Relaxed structures from a DFT study of the gas-phase protolysis MoCl5 + H2O2 → Mo(OOH)Cl4 + HCl

They can include metastable forms and fragments. Learned potentials proposed many of the starting structures.

A free molecule (4 Cl, 1 H, 1 Mo and 2 O atoms, doublet), relaxed in ωB97X-D3(BJ):
8
pbc="F F F"
Mo 0.212 0.07 -0.485
Cl -0.246 -2.166 0.021
Cl 0.406 -0.419 -2.639
Cl 2.229 -0.111 0.435
Cl 0.51 2.29 -0.917
O -1.458 0.461 0.28
O -0.741 0.399 1.504
H -0.911 -0.523 1.801

The reactants' complex (5 Cl, 2 H, 1 Mo and 2 O atoms, doublet), relaxed in ωB97X-D3(BJ):
10
pbc="F F F"
Mo 0.44 -0.282 -0.916
Cl 1.416 -1.464 -2.454
Cl 2.252 0.698 0.107
Cl 0.46 -1.858 0.786
Cl 0.104 1.675 -1.989
Cl -1.743 -0.763 -1.231
O -1.44 0.357 1.74
H -1.17 -0.585 1.698
O -0.523 0.958 0.842
H 0.203 1.263 1.415
